Relaxed surfaces of NbNaTaGdO7 (Imma)

Miller indices refer to the conventional cell with roughly a = 7.4 Å, b = 7.4 Å, c = 10.4 Å. A slab's termination, or an adsorbate's site, needn't be the most stable one. Unless it was free, the lattice is the bulk crystal's, which may come from another functional.

A (011) slab (4 Gd, 4 Na, 4 Nb, 28 O and 4 Ta atoms), relaxed in r2SCAN with the first 19 atoms held:
44
Lattice="7.3811 0 0 -3.6598 6.4098 0 0 0 27.3967" pbc="T T F"
Ta 1.79 1.103 11.778
Nb 5.481 1.103 11.778
Na -0.04 4.308 11.778
Ta 3.651 4.308 11.778
O 3.644 0.554 12.227
O 2.264 2.971 12.15
O 5.047 2.971 12.227
O 1.378 0.816 13.698
O 5.871 0.877 13.707
O 3.696 4.808 13.698
O -0.164 4.38 14.125
Gd 3.618 0.042 14.783
Nb 7.309 0.042 14.783
Na 1.788 3.247 14.783
Gd 5.479 3.247 14.783
O 3.74 2.114 15.44
O -0.12 1.685 15.867
O -2.294 5.617 15.858
O 2.198 5.678 15.867
O 4.927 2.377 7.627
O 2.013 3.053 7.864
O 7.122 0.085 8.268
Nb 3.487 2.366 8.732
Gd -0.31 2.164 8.766
Gd 1.861 5.27 8.996
Na -2.012 5.488 9.036
O -0.095 4.328 9.35
O 3.69 3.911 9.817
O 2.289 1.218 9.856
O 4.989 1.253 9.923
O -0.059 1.661 11.286
O 2.229 5.586 11.339
O -2.364 5.638 11.448
O -1.521 3.496 17.334
O -0.059 5.83 17.602
O 1.34 3.516 17.66
Nb -1.964 5.409 17.71
Ta 1.881 5.361 17.688
Na 3.56 2.22 17.793
Ta -0.168 2.237 18.143
O 1.275 0.75 18.234
O 5.861 0.73 18.289
O 3.653 4.792 18.273
O -0.314 2.844 19.763

A (100) slab (6 Gd, 6 Na, 6 Nb, 42 O and 6 Ta atoms), relaxed in r2SCAN with the first 26 atoms held:
66
Lattice="7.3467 0 0 0 10.441 0 0 0 26.4976" pbc="T T F"
Ta 1.837 2.61 11.396
Gd 5.51 2.61 11.396
Gd 1.837 7.831 11.396
Ta 5.51 7.831 11.396
O 0.388 1.332 11.851
O 3.285 1.332 11.851
O 4.062 9.109 11.851
O 6.958 9.109 11.851
Nb 0 0 13.249
Nb 3.673 0 13.249
O 5.51 0.741 13.249
O 1.837 3.256 13.249
O 5.51 3.753 13.249
Na 0 5.22 13.249
Na 3.673 5.22 13.249
O 1.837 6.688 13.249
O 5.51 7.185 13.249
O 1.837 9.7 13.249
O 0.388 1.332 14.646
O 3.285 1.332 14.646
O 4.062 9.109 14.646
O 6.958 9.109 14.646
Ta 1.837 2.61 15.102
Gd 5.51 2.61 15.102
Gd 1.837 7.831 15.102
Ta 5.51 7.831 15.102
O 0.192 1.578 7.114
O 3.481 1.578 7.114
Gd 5.51 2.622 7.609
Ta 1.837 1.315 7.938
O 4.021 4.469 8.104
O 6.999 4.469 8.104
O 1.837 10.146 8.816
O 5.51 1.604 9.432
O 1.837 2.434 9.463
Na 4.059 10.182 9.465
Na 6.961 10.182 9.465
O 1.837 5.883 9.568
Nb 0.016 5.138 9.726
Nb 3.657 5.138 9.726
O 5.51 8.514 9.674
O 5.51 4.79 10.274
O 3.87 6.735 10.907
O 7.15 6.735 10.907
O 0.357 3.864 11.089
O 3.316 3.864 11.089
O 0.357 3.864 15.409
O 3.316 3.864 15.409
O 3.87 6.735 15.59
O 7.15 6.735 15.59
O 5.51 4.79 16.224
Nb 0.016 5.138 16.772
Nb 3.657 5.138 16.772
O 5.51 8.514 16.823
O 1.837 5.882 16.93
O 1.837 2.434 17.035
Na 4.059 10.182 17.032
Na 6.961 10.182 17.032
O 5.51 1.603 17.066
O 1.837 10.146 17.68
O 4.021 4.468 18.394
O 6.999 4.468 18.394
Ta 1.837 1.314 18.559
Gd 5.51 2.621 18.888
O 0.192 1.577 19.383
O 3.481 1.577 19.383

A (011) slab (4 Gd, 4 Na, 4 Nb, 28 O and 4 Ta atoms, net moment 1.9 μB), relaxed in r2SCAN with the first 19 atoms held:
44
Lattice="7.3811 0 0 -3.6598 6.4098 0 0 0 25.9257" pbc="T T F"
O 7.221 0.093 10.485
Gd -0.038 2.165 11.143
Nb 3.653 2.165 11.143
Na -1.868 5.369 11.143
Gd 1.823 5.369 11.143
O 0.084 4.236 11.801
O 5.091 1.33 12.219
O 2.202 1.391 12.227
O 3.605 3.808 12.227
O -0.063 1.653 13.698
O 2.255 5.645 13.698
O -2.343 5.646 13.776
Ta 1.79 1.103 14.147
Nb 5.481 1.103 14.147
Na -0.04 4.308 14.147
Ta 3.651 4.308 14.147
O 2.264 2.971 14.519
O 3.644 0.554 14.596
O 5.047 2.971 14.596
O 2.358 1.314 7.424
O 3.752 3.716 7.426
O 5.074 1.342 7.499
O -1.312 5.049 7.929
O 1.388 5.072 7.948
O 0.007 2.693 7.954
Nb 1.936 3.164 7.998
Ta 3.698 0.068 8.083
Ta 5.497 3.167 8.084
Na -3.645 6.401 8.082
O 3.753 0.403 9.897
O 2.218 2.996 9.865
O 5.233 2.952 9.899
O 5.958 0.87 15.902
O 1.394 0.841 15.975
O 3.676 4.802 15.956
O -0.213 4.322 16.37
Gd 5.47 3.273 17.034
Gd 3.454 0.019 17.113
Na 1.766 3.327 17.145
Nb 7.239 0.062 17.411
O 3.799 2.188 17.609
O -0.258 1.781 18.044
O -2.186 5.561 18.04
O 1.979 5.726 17.976

A (101) slab (8 Gd, 8 Na, 8 Nb, 56 O and 8 Ta atoms), relaxed in r2SCAN with the first 36 atoms held:
88
Lattice="7.3811 0 0 0.0687 12.7445 0 0 0 27.4935" pbc="T T F"
Nb 1.832 1.051 11.849
Gd 5.522 1.051 11.849
Ta 3.694 4.237 11.849
Nb 7.385 4.237 11.849
Gd 1.866 7.423 11.849
Nb 5.557 7.423 11.849
Nb 3.728 10.609 11.849
Ta 7.419 10.609 11.849
O 5.548 3.631 12.217
O 4.106 6.143 12.217
O 1.891 10.003 12.217
O 0.45 12.515 12.217
O 6.995 6.131 12.278
O 3.339 12.503 12.278
O 3.221 3.965 13.734
O 6.945 10.338 13.734
O 1.879 1.526 13.76
O 0.438 4.038 13.76
O 5.604 7.898 13.76
O 4.162 10.41 13.76
O 5.4 0.981 14.021
O 1.744 7.353 14.021
Ta 1.834 3.17 14.871
Na 5.524 3.17 14.871
Na 3.696 6.356 14.871
Gd 7.386 6.356 14.871
Na 1.868 9.542 14.871
Ta 5.558 9.542 14.871
Gd 3.73 12.728 14.871
Na 7.421 12.728 14.871
O 5.648 5.358 15.72
O 1.992 11.73 15.72
O 3.23 2.301 15.982
O 1.788 4.813 15.982
O 6.954 8.673 15.982
O 5.513 11.185 15.982
O 1.826 11.642 7.367
O 4.385 6.274 7.734
O 5.783 3.706 7.769
O 1.793 3.17 8.281
O 5.506 9.486 8.287
Na 3.768 2.257 8.699
Gd 0.024 2.466 8.844
Ta 5.348 5.144 8.808
Na 2.023 5.311 8.835
Gd 4.03 8.262 8.797
Na 5.614 11.563 8.929
Na 7.376 8.568 8.997
Ta 1.865 11.663 9.11
O 5.697 1.023 9.688
O 1.964 7.598 9.68
O 1.782 0.651 9.849
O 4.033 4.425 9.916
O 0.378 10.809 9.881
O 3.371 10.806 9.866
O 6.974 4.572 9.974
O 5.626 6.895 9.991
O 0.406 2.34 11.434
O 4.127 8.736 11.449
O 3.282 2.313 11.506
O 1.858 4.849 11.51
O 7.017 8.731 11.52
O 5.564 11.213 11.511
O 0.308 2.222 15.898
O 4.01 8.791 15.93
O 3.917 0.106 17.304
O 5.487 2.782 17.535
O 0.239 6.53 17.593
O 3.269 6.624 17.582
Ta 7.339 2.154 17.693
Ta 3.668 8.469 17.706
Gd 5.447 5.189 17.753
O 1.859 9.146 17.793
Nb 5.48 11.607 17.806
Gd 1.944 11.655 17.789
O 6.644 0.342 18.015
Nb 3.627 2.075 18.097
O 1.68 1.383 18.242
Nb 1.772 5.297 18.212
O 6.933 10.474 18.24
O 3.294 3.99 18.349
Nb 7.345 8.417 18.26
O 0.283 3.905 18.382
O 5.38 7.974 18.383
O 4.045 10.434 18.39
O 4.213 1.412 19.592
O 1.844 5.863 19.824
O 0.291 8.3 19.928

A (010) slab (6 Gd, 6 Na, 6 Nb, 42 O and 6 Ta atoms), relaxed in r2SCAN with the first 26 atoms held:
66
Lattice="7.4117 0 0 0 10.441 0 0 0 27.1769" pbc="T T F"
Nb 0 0 11.752
Na 3.706 0 11.752
Na 0 5.22 11.752
Nb 3.706 5.22 11.752
O 1.397 1.332 12.14
O 6.014 1.332 12.14
O 2.308 3.888 12.14
O 5.103 3.888 12.14
O 3.706 1.965 13.588
Ta 1.853 2.61 13.588
Ta 5.559 2.61 13.588
O 0 3.256 13.588
O 3.706 5.962 13.588
O 0 6.688 13.588
Gd 1.853 7.831 13.588
Gd 5.559 7.831 13.588
O 3.706 8.973 13.588
O 0 9.7 13.588
O 1.397 1.332 15.037
O 6.014 1.332 15.037
O 2.308 3.888 15.037
O 5.103 3.888 15.037
Nb 0 0 15.425
Na 3.706 0 15.425
Na 0 5.22 15.425
Nb 3.706 5.22 15.425
O 1.434 1.324 7.808
O 5.976 1.324 7.811
Nb 0 0.28 8.146
Na 3.707 0.067 8.194
O 1.383 9.071 8.518
O 6.028 9.07 8.517
O 3.706 7.907 9.488
O 0 7.076 9.801
Ta 1.777 7.9 9.923
Ta 5.634 7.9 9.923
O 0.001 0.695 9.996
O 3.706 1.387 10.008
Gd 1.941 2.717 9.998
Gd 5.471 2.717 9.993
O 0 3.621 10.044
O 3.706 4.374 9.997
O 1.476 9.113 11.336
O 5.936 9.113 11.335
O 2.27 6.572 11.373
O 5.141 6.571 11.373
O 2.27 6.572 15.804
O 5.141 6.571 15.804
O 1.476 9.113 15.841
O 5.936 9.113 15.842
O 0 3.621 17.133
O 0.001 0.695 17.181
O 3.706 1.387 17.169
Gd 1.941 2.717 17.179
Gd 5.471 2.717 17.184
O 3.706 4.374 17.179
Ta 1.777 7.9 17.253
Ta 5.634 7.9 17.254
O 0 7.076 17.375
O 3.706 7.907 17.688
O 1.383 9.071 18.658
O 6.028 9.07 18.66
Na 3.707 0.067 18.983
Nb 0 0.28 19.031
O 1.434 1.324 19.369
O 5.976 1.324 19.366
